Relaxed structures from a DFT study of an adlayer of CH on Si-terminated C54-TiSi2(111)

They can include metastable forms and reference structures, such as a clean host or a free molecule. Learned potentials proposed many of the starting structures, and made any amorphous part.

A slab (C7H7Si48Ti24), relaxed in rev-vdW-DF2 with the first 30 atoms held:
86
Lattice="11.8869 0 0 -3.2621 11.4608 0 0 0 22.5" pbc="T T F"
Si 0.07 2.651 6
Si 6.014 2.651 6
Si 2.945 6.471 6
Si 8.889 6.471 6
Si -0.123 10.292 6
Si 5.82 10.292 6
Si 3.042 1.896 6.934
Si 8.986 1.896 6.934
Si -0.026 5.716 6.934
Si 5.917 5.716 6.934
Si 2.849 9.536 6.934
Si 8.792 9.536 6.934
Ti 5.072 0.384 7.256
Ti 11.016 0.384 7.256
Ti 2.004 4.204 7.256
Ti 7.947 4.204 7.256
Ti -1.065 8.024 7.256
Ti 4.879 8.024 7.256
Ti -0.968 3.448 8.19
Ti 4.975 3.448 8.19
Ti 1.907 7.269 8.19
Ti 7.85 7.269 8.19
Ti -1.162 11.089 8.19
Ti 4.782 11.089 8.19
Si 1.062 1.936 8.512
Si 7.005 1.936 8.512
Si 3.937 5.757 8.512
Si 9.88 5.757 8.512
Si 0.868 9.577 8.512
Si 6.812 9.577 8.512
Si 4.004 1.194 9.434
Si 9.935 1.205 9.408
Si 6.873 5.022 9.419
Si -2.148 8.825 9.43
Si 3.835 8.839 9.416
Si 0.942 5.027 9.469
Si 8.866 3.445 9.709
Si -0.126 7.281 9.725
Si 5.807 7.255 9.724
Si 2.739 11.085 9.711
Si 8.665 11.079 9.682
Si 2.909 3.442 9.791
Si -0.098 2.676 10.63
Si 5.855 2.7 10.618
Si 2.805 6.526 10.629
Si 8.809 6.536 10.63
Si 5.726 10.386 10.629
Si -0.28 10.311 10.653
Ti 1.98 1.145 11.018
Ti 7.897 1.183 11.024
Ti 7.699 8.783 11.021
Ti 1.828 8.894 10.984
Ti -1.113 4.929 11.142
Ti 4.859 5.005 11.06
Ti 10.957 0.339 11.941
Ti 4.967 0.379 11.903
Ti 7.792 4.158 11.879
Ti 4.781 8.035 11.893
Ti 1.768 4.411 11.985
Ti -1.007 7.825 12.049
Si 3.87 2.66 12.162
Si 6.783 6.464 12.172
Si -2.21 10.255 12.225
Si 3.781 10.33 12.177
Si 9.793 2.63 12.296
Si 1.46 7.025 12.552
C 0.067 5.827 12.706
C 6.938 0.517 13.033
Si 0.665 2.248 12.976
Si 6.412 2.306 13
C 6.748 8.124 13.03
Si 6.29 9.923 13.005
C 3.727 4.269 13.101
C 9.592 4.307 13.072
Si 3.62 6.113 13.085
Si 9.145 6.127 13.058
Si 0.444 9.98 13.055
C 10.888 1.657 13.544
C -1.23 9.371 13.542
H -0.121 5.54 13.755
H 7.345 0.388 14.051
H 4.078 4.013 14.118
H 10.078 4.211 14.057
H 7.134 7.965 14.053
H 10.571 1.65 14.591
H -1.585 9.249 14.569

A slab (C9H9Si48Ti24), relaxed in rev-vdW-DF2 with the first 30 atoms held:
90
Lattice="11.8869 0 0 -3.2621 11.4608 0 0 0 22.5" pbc="T T F"
Si 0.07 2.651 6
Si 6.014 2.651 6
Si 2.945 6.471 6
Si 8.889 6.471 6
Si -0.123 10.292 6
Si 5.82 10.292 6
Si 3.042 1.896 6.934
Si 8.986 1.896 6.934
Si -0.026 5.716 6.934
Si 5.917 5.716 6.934
Si 2.849 9.536 6.934
Si 8.792 9.536 6.934
Ti 5.072 0.384 7.256
Ti 11.016 0.384 7.256
Ti 2.004 4.204 7.256
Ti 7.947 4.204 7.256
Ti -1.065 8.024 7.256
Ti 4.879 8.024 7.256
Ti -0.968 3.448 8.19
Ti 4.975 3.448 8.19
Ti 1.907 7.269 8.19
Ti 7.85 7.269 8.19
Ti -1.162 11.089 8.19
Ti 4.782 11.089 8.19
Si 1.062 1.936 8.512
Si 7.005 1.936 8.512
Si 3.937 5.757 8.512
Si 9.88 5.757 8.512
Si 0.868 9.577 8.512
Si 6.812 9.577 8.512
Si 9.945 1.228 9.432
Si 0.933 5.048 9.432
Si 3.808 8.868 9.432
Si 3.997 1.199 9.45
Si 6.872 5.019 9.45
Si -2.14 8.839 9.45
Si 8.849 3.435 9.689
Si 2.928 3.474 9.712
Si -0.163 7.255 9.688
Si 5.803 7.294 9.712
Si 2.713 11.075 9.689
Si 8.678 11.114 9.712
Si -0.012 2.734 10.535
Si 2.864 6.555 10.535
Si 5.739 10.375 10.535
Si 5.817 2.703 10.626
Si 8.692 6.523 10.626
Si -0.32 10.343 10.626
Ti 7.917 1.192 11.069
Ti -1.095 5.013 11.069
Ti 1.78 8.833 11.069
Ti 1.951 1.202 11.152
Ti 4.826 5.022 11.153
Ti 7.701 8.842 11.153
Ti 10.881 0.393 11.867
Ti 5.041 0.468 11.907
Ti 1.868 4.213 11.867
Ti 7.916 4.289 11.907
Ti 4.744 8.033 11.867
Ti -1.096 8.109 11.907
Si 9.853 2.712 12.144
Si 0.842 6.533 12.144
Si 3.716 10.353 12.144
Si 3.801 2.703 12.414
Si 6.676 6.524 12.414
Si -2.336 10.344 12.414
Si 6.461 2.525 12.92
Si 9.337 6.345 12.919
Si 0.326 10.164 12.919
Si 0.311 2.495 12.986
Si 3.187 6.315 12.986
Si 6.061 10.135 12.986
C 0.828 0.667 13.055
C 8.272 2.314 13.079
C 3.702 4.486 13.056
C -0.739 6.135 13.08
C 6.577 8.307 13.056
C 2.136 9.954 13.08
C 4.956 1.804 13.607
C 7.832 5.624 13.606
C -1.181 9.444 13.607
H 1.241 0.59 14.074
H 8.541 1.961 14.088
H 4.111 4.409 14.076
H -0.469 5.785 14.089
H 6.989 8.23 14.075
H 2.405 9.605 14.09
H 4.721 1.61 14.657
H 7.597 5.432 14.657
H -1.415 9.252 14.658

A slab (C9H9Si48Ti24), relaxed in rev-vdW-DF2 with the first 30 atoms held:
90
Lattice="11.8869 0 0 -3.2621 11.4608 0 0 0 22.5" pbc="T T F"
Si 0.07 2.651 6
Si 6.014 2.651 6
Si 2.945 6.471 6
Si 8.889 6.471 6
Si -0.123 10.292 6
Si 5.82 10.292 6
Si 3.042 1.896 6.934
Si 8.986 1.896 6.934
Si -0.026 5.716 6.934
Si 5.917 5.716 6.934
Si 2.849 9.536 6.934
Si 8.792 9.536 6.934
Ti 5.072 0.384 7.256
Ti 11.016 0.384 7.256
Ti 2.004 4.204 7.256
Ti 7.947 4.204 7.256
Ti -1.065 8.024 7.256
Ti 4.879 8.024 7.256
Ti -0.968 3.448 8.19
Ti 4.975 3.448 8.19
Ti 1.907 7.269 8.19
Ti 7.85 7.269 8.19
Ti -1.162 11.089 8.19
Ti 4.782 11.089 8.19
Si 1.062 1.936 8.512
Si 7.005 1.936 8.512
Si 3.937 5.757 8.512
Si 9.88 5.757 8.512
Si 0.868 9.577 8.512
Si 6.812 9.577 8.512
Si 3.997 1.229 9.438
Si 9.925 1.222 9.437
Si 6.863 5.033 9.428
Si -2.167 8.87 9.435
Si 0.926 5.037 9.457
Si 3.783 8.853 9.455
Si 2.9 3.431 9.726
Si 8.856 3.478 9.684
Si 5.762 7.248 9.688
Si -0.192 7.252 9.704
Si 2.693 11.085 9.686
Si 8.633 11.1 9.702
Si 5.958 2.731 10.507
Si 8.792 6.539 10.516
Si -0.32 10.296 10.497
Si 5.659 10.31 10.517
Si -0.102 2.687 10.61
Si 2.795 6.523 10.599
Ti 7.923 1.157 11.12
Ti -1.077 5.024 11.144
Ti 4.869 4.996 11.118
Ti 1.74 8.848 11.1
Ti 7.723 8.834 11.117
Ti 2.037 1.163 11.2
Ti 5.004 0.557 11.826
Ti 7.788 4.269 11.816
Ti 10.865 0.564 11.864
Ti 1.922 4.356 11.902
Ti -1.232 8.144 11.909
Ti 4.8 8.181 11.877
Si 6.704 6.586 12.096
Si 3.832 2.777 12.224
Si 9.627 2.759 12.415
Si 0.749 6.646 12.406
Si -2.435 10.432 12.406
Si 3.534 10.394 12.371
Si 0.076 10.461 12.824
Si 0.408 2.626 12.913
Si 6.183 2.626 12.894
Si 9.054 6.24 12.864
Si 3.366 6.413 12.894
Si 6.025 10.443 12.876
C 1.835 10.082 13.028
C -0.991 6.267 13.054
C 5.156 6.285 13.109
C 7.774 10.031 13.063
C 2.212 2.462 13.154
C 10.798 1.958 13.628
C 1.864 5.764 13.61
C -1.267 9.549 13.564
C 4.658 9.536 13.573
H 1.982 9.668 14.038
H -0.769 5.878 14.061
H 5.439 5.97 14.125
H 7.938 9.639 14.079
H 2.452 2.167 14.187
H 1.638 5.51 14.65
H -1.458 9.33 14.619
H 4.447 9.304 14.62
H 10.579 1.668 14.658

A slab (C9H9Si48Ti24), relaxed in rev-vdW-DF2 with the first 30 atoms held:
90
Lattice="11.8869 0 0 -3.2621 11.4608 0 0 0 22.5" pbc="T T F"
Si 0.07 2.651 6
Si 6.014 2.651 6
Si 2.945 6.471 6
Si 8.889 6.471 6
Si -0.123 10.292 6
Si 5.82 10.292 6
Si 3.042 1.896 6.934
Si 8.986 1.896 6.934
Si -0.026 5.716 6.934
Si 5.917 5.716 6.934
Si 2.849 9.536 6.934
Si 8.792 9.536 6.934
Ti 5.072 0.384 7.256
Ti 11.016 0.384 7.256
Ti 2.004 4.204 7.256
Ti 7.947 4.204 7.256
Ti -1.065 8.024 7.256
Ti 4.879 8.024 7.256
Ti -0.968 3.448 8.19
Ti 4.975 3.448 8.19
Ti 1.907 7.269 8.19
Ti 7.85 7.269 8.19
Ti -1.162 11.089 8.19
Ti 4.782 11.089 8.19
Si 1.062 1.936 8.512
Si 7.005 1.936 8.512
Si 3.937 5.757 8.512
Si 9.88 5.757 8.512
Si 0.868 9.577 8.512
Si 6.812 9.577 8.512
Si 3.975 1.217 9.437
Si 9.927 1.187 9.434
Si 0.968 5.043 9.419
Si -2.164 8.805 9.412
Si 6.879 5.005 9.458
Si 3.837 8.854 9.468
Si 8.841 3.416 9.67
Si -0.146 7.246 9.686
Si 2.713 11.067 9.668
Si 8.661 11.09 9.701
Si 2.919 3.493 9.781
Si 5.815 7.26 9.782
Si -0.413 10.248 10.53
Si 0.051 2.7 10.555
Si 5.822 2.69 10.58
Si 2.856 6.575 10.627
Si 8.852 6.536 10.674
Si 5.669 10.341 10.687
Ti -1.072 4.915 10.912
Ti 7.902 1.183 11.035
Ti 7.722 8.793 11.031
Ti 1.746 8.885 10.989
Ti 1.98 1.114 11.19
Ti 4.861 4.967 11.223
Ti 10.891 0.341 11.879
Ti 5.004 0.516 11.865
Ti 8.014 4.278 11.885
Ti 1.744 4.314 11.96
Ti -1.086 7.968 11.968
Ti 4.878 8.095 12.014
Si 9.91 2.677 12.11
Si 6.827 6.465 12.149
Si 3.749 2.704 12.425
Si 1.174 6.86 12.366
Si -2.394 10.254 12.39
Si 3.746 10.537 12.412
C -0.242 5.684 12.764
Si 0.173 10.3 12.801
Si 6.463 2.605 12.89
C 1.988 10.034 12.92
C 8.3 2.306 13.025
Si 0.332 2.377 13.016
Si 9.641 5.974 12.982
C 7.001 8.067 13.038
C 0.857 0.579 13.085
C 3.683 4.43 13.146
Si 3.386 6.266 13.087
Si 6.533 9.888 13.151
C 4.99 1.798 13.569
C -1.192 9.366 13.564
C 4.757 9.641 13.598
H -0.128 5.307 13.8
H 2.172 9.604 13.917
H 8.538 1.936 14.034
H 7.393 7.814 14.041
H 1.235 0.427 14.107
H 4.088 4.264 14.156
H 4.771 1.604 14.624
H -1.402 9.28 14.635
H 4.491 9.307 14.606

A slab (C9H9Si48Ti24), relaxed in rev-vdW-DF2 with the first 30 atoms held:
90
Lattice="11.8869 0 0 -3.2621 11.4608 0 0 0 22.5" pbc="T T F"
Si 0.07 2.651 6
Si 6.014 2.651 6
Si 2.945 6.471 6
Si 8.889 6.471 6
Si -0.123 10.292 6
Si 5.82 10.292 6
Si 3.042 1.896 6.934
Si 8.986 1.896 6.934
Si -0.026 5.716 6.934
Si 5.917 5.716 6.934
Si 2.849 9.536 6.934
Si 8.792 9.536 6.934
Ti 5.072 0.384 7.256
Ti 11.016 0.384 7.256
Ti 2.004 4.204 7.256
Ti 7.947 4.204 7.256
Ti -1.065 8.024 7.256
Ti 4.879 8.024 7.256
Ti -0.968 3.448 8.19
Ti 4.975 3.448 8.19
Ti 1.907 7.269 8.19
Ti 7.85 7.269 8.19
Ti -1.162 11.089 8.19
Ti 4.782 11.089 8.19
Si 1.062 1.936 8.512
Si 7.005 1.936 8.512
Si 3.937 5.757 8.512
Si 9.88 5.757 8.512
Si 0.868 9.577 8.512
Si 6.812 9.577 8.512
Si 3.982 1.212 9.43
Si 9.926 1.198 9.432
Si 0.962 5.047 9.425
Si -2.165 8.824 9.42
Si 6.872 5.008 9.453
Si 3.831 8.879 9.46
Si 8.855 3.436 9.681
Si 2.935 3.485 9.742
Si -0.167 7.244 9.672
Si 2.709 11.081 9.676
Si 8.65 11.1 9.706
Si 5.806 7.282 9.771
Si 0.035 2.719 10.545
Si -0.398 10.269 10.529
Si 5.825 2.7 10.61
Si 8.821 6.529 10.648
Si 2.97 6.647 10.557
Si 5.656 10.346 10.691
Ti 7.904 1.192 11.039
Ti -1.034 4.976 11.014
Ti 7.717 8.798 11.048
Ti 1.737 8.861 11.023
Ti 1.979 1.139 11.197
Ti 4.837 4.977 11.201
Ti 10.868 0.369 11.885
Ti 4.989 0.51 11.861
Ti 1.851 4.211 11.905
Ti 7.951 4.277 11.875
Ti -1.121 8.035 11.931
Ti 4.84 8.114 12.009
Si 9.892 2.713 12.102
Si 6.771 6.479 12.123
Si 0.942 6.595 12.075
Si 3.794 2.703 12.447
Si -2.438 10.268 12.427
Si 3.714 10.533 12.41
Si 0.147 10.312 12.816
Si 6.489 2.558 12.918
C 1.957 10.007 12.921
C 8.318 2.294 13.047
Si 0.318 2.431 12.998
Si 9.43 6.018 12.98
C -0.594 6.058 12.997
Si 3.226 6.305 13.009
C 6.937 8.066 13.041
C 0.836 0.612 13.069
C 3.696 4.473 13.099
Si 6.503 9.902 13.145
C 4.996 1.798 13.596
C -1.223 9.393 13.576
C 4.732 9.658 13.604
H 2.144 9.577 13.918
H -0.285 5.716 14
H 1.22 0.488 14.094
H 8.595 1.957 14.057
H 4.113 4.389 14.114
H 7.275 7.816 14.063
H 4.776 1.583 14.645
H -1.401 9.24 14.645
H 4.463 9.318 14.61

A slab (C12H12Si48Ti24), relaxed in rev-vdW-DF2 with the first 30 atoms held:
96
Lattice="11.8869 0 0 -3.2621 11.4608 0 0 0 22.5" pbc="T T F"
Si 0.07 2.651 6
Si 6.014 2.651 6
Si 2.945 6.471 6
Si 8.889 6.471 6
Si -0.123 10.292 6
Si 5.82 10.292 6
Si 3.042 1.896 6.934
Si 8.986 1.896 6.934
Si -0.026 5.716 6.934
Si 5.917 5.716 6.934
Si 2.849 9.536 6.934
Si 8.792 9.536 6.934
Ti 5.072 0.384 7.256
Ti 11.016 0.384 7.256
Ti 2.004 4.204 7.256
Ti 7.947 4.204 7.256
Ti -1.065 8.024 7.256
Ti 4.879 8.024 7.256
Ti -0.968 3.448 8.19
Ti 4.975 3.448 8.19
Ti 1.907 7.269 8.19
Ti 7.85 7.269 8.19
Ti -1.162 11.089 8.19
Ti 4.782 11.089 8.19
Si 1.062 1.936 8.512
Si 7.005 1.936 8.512
Si 3.937 5.757 8.512
Si 9.88 5.757 8.512
Si 0.868 9.577 8.512
Si 6.812 9.577 8.512
Si 3.979 1.23 9.437
Si 9.923 1.23 9.437
Si 0.91 5.05 9.437
Si 6.854 5.049 9.437
Si -2.158 8.87 9.437
Si 3.785 8.87 9.437
Si 2.876 3.44 9.69
Si 8.82 3.44 9.69
Si -0.192 7.261 9.691
Si 5.751 7.26 9.691
Si 2.683 11.081 9.69
Si 8.626 11.081 9.691
Si -0.097 2.683 10.525
Si 5.847 2.682 10.525
Si 2.778 6.503 10.525
Si 8.721 6.502 10.524
Si -0.291 10.323 10.524
Si 5.652 10.322 10.524
Ti 1.983 1.189 11.143
Ti 7.927 1.189 11.143
Ti -1.086 5.01 11.143
Ti 4.857 5.01 11.143
Ti 1.789 8.83 11.143
Ti 7.732 8.83 11.143
Ti 4.954 0.577 11.855
Ti 10.897 0.578 11.855
Ti 1.886 4.397 11.855
Ti 7.829 4.397 11.855
Ti -1.183 8.219 11.856
Ti 4.761 8.217 11.856
Si 3.735 2.808 12.387
Si 9.678 2.808 12.386
Si 0.666 6.628 12.386
Si 6.609 6.627 12.387
Si -2.403 10.449 12.387
Si 3.541 10.449 12.387
Si 0.309 2.776 12.852
Si 6.253 2.774 12.852
Si 3.184 6.595 12.852
Si 9.127 6.596 12.851
Si 0.115 10.417 12.852
Si 6.058 10.417 12.852
C 2.058 2.416 13.061
C 8.002 2.416 13.061
C -1.01 6.238 13.06
C 4.933 6.236 13.062
C 1.864 10.057 13.06
C 7.807 10.058 13.061
C 4.87 1.923 13.573
C 10.813 1.925 13.573
C 1.8 5.744 13.572
C 7.745 5.743 13.573
C -1.268 9.567 13.574
C 4.675 9.565 13.573
H 2.237 2.062 14.089
H 8.181 2.064 14.089
H -0.831 5.885 14.088
H 5.112 5.883 14.089
H 2.042 9.704 14.088
H 7.985 9.705 14.089
H 4.652 1.689 14.619
H 10.595 1.689 14.618
H 1.582 5.51 14.618
H 7.528 5.509 14.619
H -1.485 9.333 14.62
H 4.458 9.331 14.619

A slab (C12H12Si48Ti24), relaxed in rev-vdW-DF2 with the first 30 atoms held:
96
Lattice="11.8869 0 0 -3.2621 11.4608 0 0 0 22.5" pbc="T T F"
Si 0.07 2.651 6
Si 6.014 2.651 6
Si 2.945 6.471 6
Si 8.889 6.471 6
Si -0.123 10.292 6
Si 5.82 10.292 6
Si 3.042 1.896 6.934
Si 8.986 1.896 6.934
Si -0.026 5.716 6.934
Si 5.917 5.716 6.934
Si 2.849 9.536 6.934
Si 8.792 9.536 6.934
Ti 5.072 0.384 7.256
Ti 11.016 0.384 7.256
Ti 2.004 4.204 7.256
Ti 7.947 4.204 7.256
Ti -1.065 8.024 7.256
Ti 4.879 8.024 7.256
Ti -0.968 3.448 8.19
Ti 4.975 3.448 8.19
Ti 1.907 7.269 8.19
Ti 7.85 7.269 8.19
Ti -1.162 11.089 8.19
Ti 4.782 11.089 8.19
Si 1.062 1.936 8.512
Si 7.005 1.936 8.512
Si 3.937 5.757 8.512
Si 9.88 5.757 8.512
Si 0.868 9.577 8.512
Si 6.812 9.577 8.512
Si 3.989 1.22 9.44
Si 9.916 1.222 9.432
Si 0.91 5.045 9.438
Si 6.874 5.053 9.442
Si -2.168 8.824 9.445
Si 3.79 8.847 9.433
Si 2.888 3.436 9.688
Si 8.822 3.432 9.682
Si 5.78 7.252 9.681
Si 2.686 11.057 9.692
Si 8.633 11.071 9.671
Si -0.166 7.277 9.786
Si -0.096 2.651 10.514
Si 5.866 2.689 10.535
Si 2.786 6.479 10.49
Si -0.33 10.269 10.521
Si 5.63 10.32 10.508
Si 8.77 6.569 10.69
Ti -1.104 4.956 11.048
Ti 1.995 1.171 11.126
Ti 7.925 1.171 11.146
Ti 4.878 5.021 11.12
Ti 1.796 8.815 11.119
Ti 7.682 8.847 11.065
Ti 10.905 0.544 11.834
Ti 7.859 4.34 11.84
Ti 4.971 0.559 11.851
Ti 1.862 4.382 11.855
Ti 4.808 8.176 11.857
Ti -1.208 8.129 11.986
Si -2.399 10.418 12.319
Si 3.757 2.804 12.353
Si 9.695 2.76 12.4
Si 6.785 6.678 12.423
Si 3.547 10.42 12.39
Si 0.346 2.675 12.823
Si 3.122 6.615 12.796
Si 0.129 10.411 12.826
Si 6.062 10.399 12.834
Si 6.275 2.766 12.874
Si 0.249 6.117 12.971
C 4.961 6.261 12.952
C 1.865 9.984 13.04
C 7.816 10.028 13.008
C 2.092 2.403 13.059
C 8.018 2.369 13.074
Si 9.549 5.93 13.137
C 4.877 1.913 13.562
C 10.832 1.897 13.576
C 7.816 5.732 13.61
C 4.691 9.533 13.564
C -1.281 9.629 13.569
C 1.885 5.679 13.687
C -1.067 6.914 13.947
H 5.107 5.872 13.975
H 7.997 9.661 14.03
H 8.204 2.014 14.1
H 2.295 2.079 14.092
H 2.048 9.64 14.07
H 4.637 1.688 14.605
H 10.634 1.656 14.623
H 7.485 5.445 14.614
H 4.477 9.31 14.613
H -1.513 9.493 14.627
H 1.983 5.296 14.708
H -1.031 7.355 14.947

A slab (C12H12Si48Ti24), relaxed in rev-vdW-DF2 with the first 30 atoms held:
96
Lattice="11.8869 0 0 -3.2621 11.4608 0 0 0 22.5" pbc="T T F"
Si 0.07 2.651 6
Si 6.014 2.651 6
Si 2.945 6.471 6
Si 8.889 6.471 6
Si -0.123 10.292 6
Si 5.82 10.292 6
Si 3.042 1.896 6.934
Si 8.986 1.896 6.934
Si -0.026 5.716 6.934
Si 5.917 5.716 6.934
Si 2.849 9.536 6.934
Si 8.792 9.536 6.934
Ti 5.072 0.384 7.256
Ti 11.016 0.384 7.256
Ti 2.004 4.204 7.256
Ti 7.947 4.204 7.256
Ti -1.065 8.024 7.256
Ti 4.879 8.024 7.256
Ti -0.968 3.448 8.19
Ti 4.975 3.448 8.19
Ti 1.907 7.269 8.19
Ti 7.85 7.269 8.19
Ti -1.162 11.089 8.19
Ti 4.782 11.089 8.19
Si 1.062 1.936 8.512
Si 7.005 1.936 8.512
Si 3.937 5.757 8.512
Si 9.88 5.757 8.512
Si 0.868 9.577 8.512
Si 6.812 9.577 8.512
Si 9.864 1.195 9.433
Si 0.913 5.026 9.424
Si -2.136 8.812 9.409
Si 3.782 8.847 9.437
Si 4.019 1.227 9.464
Si 6.88 5.003 9.482
Si 8.623 11.066 9.613
Si 2.876 3.422 9.655
Si 5.8 7.229 9.658
Si 2.705 11.068 9.723
Si 8.875 3.45 9.762
Si -0.17 7.261 9.756
Si -0.179 2.537 10.421
Si 2.787 6.49 10.485
Si -0.301 10.312 10.594
Si 5.658 10.358 10.618
Si 5.901 2.744 10.681
Si 8.794 6.494 10.713
Ti 7.704 8.77 10.929
Ti 1.983 1.196 11.044
Ti 4.802 5.008 11.025
Ti 7.878 1.161 11.133
Ti -1.031 4.86 11.12
Ti 1.813 8.769 11.201
Ti 10.898 0.457 11.841
Ti 4.875 8.121 11.804
Ti 5.04 0.52 11.928
Ti 1.885 4.376 11.872
Ti 7.979 4.234 11.984
Ti -1.209 8.105 11.97
Si -2.377 10.341 12.171
Si 3.825 2.868 12.351
Si 3.765 10.403 12.409
Si 6.902 6.776 12.472
Si -0.016 2.951 12.717
C 1.939 2.501 12.819
Si 0.458 6.394 12.799
Si 3.232 6.637 12.804
C 5.093 6.212 12.852
Si 6.581 9.823 12.93
Si 0.23 10.249 12.871
Si 9.287 2.16 13.085
C 10.022 4.01 13.086
C 2.025 10.05 13.1
Si 6.566 2.475 13.266
Si 9.633 5.913 13.263
C 11.034 1.51 13.561
C 4.833 1.952 13.574
C 1.962 5.709 13.647
C 7.866 5.795 13.636
C 4.901 9.514 13.556
C -1.333 9.714 13.565
H 2.024 1.939 13.762
H 5.216 5.709 13.826
C 7.875 1.433 13.932
C -0.94 6.961 13.877
H 2.257 9.696 14.118
H 10.251 4.084 14.176
H 7.861 0.597 14.641
H 11.172 1.384 14.643
H 4.495 1.653 14.573
H 7.505 5.471 14.619
H 4.651 9.249 14.589
H -1.616 9.523 14.601
H 1.948 5.338 14.676
H -0.841 7.431 14.86

A slab (C12H12Si48Ti24), relaxed in rev-vdW-DF2 with the first 30 atoms held:
96
Lattice="11.8869 0 0 -3.2621 11.4608 0 0 0 22.5" pbc="T T F"
Si 0.07 2.651 6
Si 6.014 2.651 6
Si 2.945 6.471 6
Si 8.889 6.471 6
Si -0.123 10.292 6
Si 5.82 10.292 6
Si 3.042 1.896 6.934
Si 8.986 1.896 6.934
Si -0.026 5.716 6.934
Si 5.917 5.716 6.934
Si 2.849 9.536 6.934
Si 8.792 9.536 6.934
Ti 5.072 0.384 7.256
Ti 11.016 0.384 7.256
Ti 2.004 4.204 7.256
Ti 7.947 4.204 7.256
Ti -1.065 8.024 7.256
Ti 4.879 8.024 7.256
Ti -0.968 3.448 8.19
Ti 4.975 3.448 8.19
Ti 1.907 7.269 8.19
Ti 7.85 7.269 8.19
Ti -1.162 11.089 8.19
Ti 4.782 11.089 8.19
Si 1.062 1.936 8.512
Si 7.005 1.936 8.512
Si 3.937 5.757 8.512
Si 9.88 5.757 8.512
Si 0.868 9.577 8.512
Si 6.812 9.577 8.512
Si 4.007 1.212 9.428
Si 9.922 1.216 9.406
Si 3.759 8.845 9.434
Si 0.897 4.997 9.463
Si 6.881 5.054 9.473
Si -2.115 8.828 9.472
Si 8.674 11.06 9.645
Si 2.906 3.414 9.681
Si 5.762 7.259 9.671
Si 2.732 11.076 9.709
Si 8.84 3.465 9.753
Si -0.131 7.268 9.81
Si 5.622 10.288 10.443
Si 2.706 6.439 10.453
Si -0.074 2.655 10.595
Si 5.978 2.769 10.558
Si 8.756 6.552 10.717
Si -0.213 10.312 10.672
Ti 2.011 1.153 11.03
Ti 4.793 5.029 11.048
Ti 7.689 8.837 11.026
Ti -1.129 4.92 11.104
Ti 7.942 1.141 11.159
Ti 1.844 8.769 11.229
Ti 10.939 0.491 11.801
Ti 4.721 8.233 11.847
Ti 5.042 0.408 11.86
Ti 1.928 4.276 11.906
Ti 7.82 4.244 11.992
Ti -1.167 8.104 11.992
Si 3.938 2.724 12.115
Si 6.65 6.679 12.32
Si -2.305 10.44 12.266
Si 9.715 2.592 12.423
Si 5.994 10.425 12.746
Si 3.002 6.64 12.756
Si 0.561 2.38 12.88
C 4.843 6.3 12.869
C 7.808 10.018 12.857
Si 6.224 2.449 13.032
C 9.915 4.307 13.034
Si 0.244 6.099 12.957
C 6.694 0.559 13.111
C 2.367 2.307 13.06
Si 9.424 6.09 13.232
Si 3.137 10.039 13.181
Si 0.436 10.157 13.246
C 10.945 1.677 13.574
C 7.669 5.947 13.606
C 4.815 9.426 13.647
C -1.288 9.712 13.567
C 1.865 5.59 13.671
H 4.997 5.892 13.882
C -1.033 6.977 13.921
C 1.75 9.137 13.915
H 7.956 9.646 13.884
H 7.354 0.611 13.991
H 2.663 1.988 14.072
H 10.291 4.154 14.058
H 10.707 1.489 14.626
H 7.324 5.563 14.573
H 4.981 9.014 14.648
H -1.64 9.451 14.569
H 1.975 5.281 14.716
H 1.732 8.326 14.652
H -0.932 7.464 14.895

A slab (C15H15Si48Ti24), relaxed in rev-vdW-DF2 with the first 30 atoms held:
102
Lattice="11.8869 0 0 -3.2621 11.4608 0 0 0 22.5" pbc="T T F"
Si 0.07 2.651 6
Si 6.014 2.651 6
Si 2.945 6.471 6
Si 8.889 6.471 6
Si -0.123 10.292 6
Si 5.82 10.292 6
Si 3.042 1.896 6.934
Si 8.986 1.896 6.934
Si -0.026 5.716 6.934
Si 5.917 5.716 6.934
Si 2.849 9.536 6.934
Si 8.792 9.536 6.934
Ti 5.072 0.384 7.256
Ti 11.016 0.384 7.256
Ti 2.004 4.204 7.256
Ti 7.947 4.204 7.256
Ti -1.065 8.024 7.256
Ti 4.879 8.024 7.256
Ti -0.968 3.448 8.19
Ti 4.975 3.448 8.19
Ti 1.907 7.269 8.19
Ti 7.85 7.269 8.19
Ti -1.162 11.089 8.19
Ti 4.782 11.089 8.19
Si 1.062 1.936 8.512
Si 7.005 1.936 8.512
Si 3.937 5.757 8.512
Si 9.88 5.757 8.512
Si 0.868 9.577 8.512
Si 6.812 9.577 8.512
Si 4.007 1.195 9.441
Si 9.968 1.213 9.428
Si 0.956 5.033 9.428
Si 6.882 5.015 9.44
Si -2.13 8.835 9.441
Si 3.831 8.854 9.429
Si 2.911 3.416 9.655
Si 8.827 3.462 9.704
Si 5.786 7.236 9.655
Si -0.186 7.282 9.704
Si 2.689 11.102 9.703
Si 8.661 11.057 9.655
Si -0.101 2.629 10.51
Si 2.774 6.449 10.51
Si 5.65 10.269 10.51
Si 5.896 2.682 10.681
Si 8.77 6.503 10.681
Si -0.242 10.323 10.681
Ti 1.951 1.124 10.944
Ti 4.826 4.943 10.944
Ti 7.701 8.764 10.944
Ti 7.962 1.216 11.076
Ti -1.05 5.035 11.077
Ti 1.825 8.856 11.076
Ti 10.896 0.454 11.85
Ti 1.885 4.274 11.85
Ti 4.76 8.094 11.849
Ti 5.035 0.273 12.064
Ti 7.91 4.093 12.065
Ti -1.102 7.914 12.065
Si 3.992 2.866 12.353
Si 6.868 6.689 12.355
Si -2.144 10.509 12.354
C 7.049 0.347 12.717
C 9.923 4.168 12.72
C 0.912 7.987 12.718
H 8.178 0.251 12.786
C 2.289 2.175 12.818
Si 0.482 2.413 12.776
H -0.835 4.073 12.788
C 5.165 5.994 12.816
Si 3.358 6.234 12.776
H 2.041 7.892 12.786
C 8.04 9.815 12.817
Si 6.233 10.054 12.777
Si 9.457 2.416 13.268
Si 0.446 6.236 13.268
Si 3.321 10.056 13.267
Si 6.682 1.986 13.495
Si 9.556 5.807 13.497
Si 0.545 9.626 13.496
C 11.059 1.589 13.712
C 4.908 2.034 13.653
C 2.049 5.409 13.712
C 7.783 5.856 13.655
C 4.923 9.229 13.712
C -1.229 9.676 13.654
H 2.459 1.821 13.848
H 5.334 5.639 13.847
H 8.21 9.46 13.848
C 8.009 2.795 14.311
C -1.002 6.616 14.31
C 1.873 10.436 14.309
H 4.436 1.759 14.602
H 7.31 5.581 14.604
H -1.7 9.404 14.604
H 11.199 1.247 14.744
H 2.188 5.068 14.744
H 5.062 8.886 14.744
H 8.001 3.429 15.201
H -1.009 7.251 15.2
H 1.866 11.07 15.2
